Relaxed structures: Im-3m K(100) on P2/c YTaO4(001)

1 cell of K(100) on 1 of YTaO4(001), with [010] along [100]; the film is strained by +2.4% and −3.7% in the plane and +1.1% along its normal. The learned potential PET-MAD placed the film on the substrate, for up to three pairs of terminations. DFT then relaxed up to 6 Å on each side of the interface, with the rest of the substrate held and the rest of the film rigid, and the same atoms of each slab alone.

The strained slab of Im-3m K(100) alone (K5), relaxed in r2SCAN+rVV10:
5
Lattice="5.1082 0 0 0 5.4317 0 0 0 24" pbc="T T F"
K 2.919 4.362 6.614
K 0.343 1.65 9.392
K 2.887 4.369 12.03
K 0.334 1.648 14.708
K 2.889 4.368 17.386
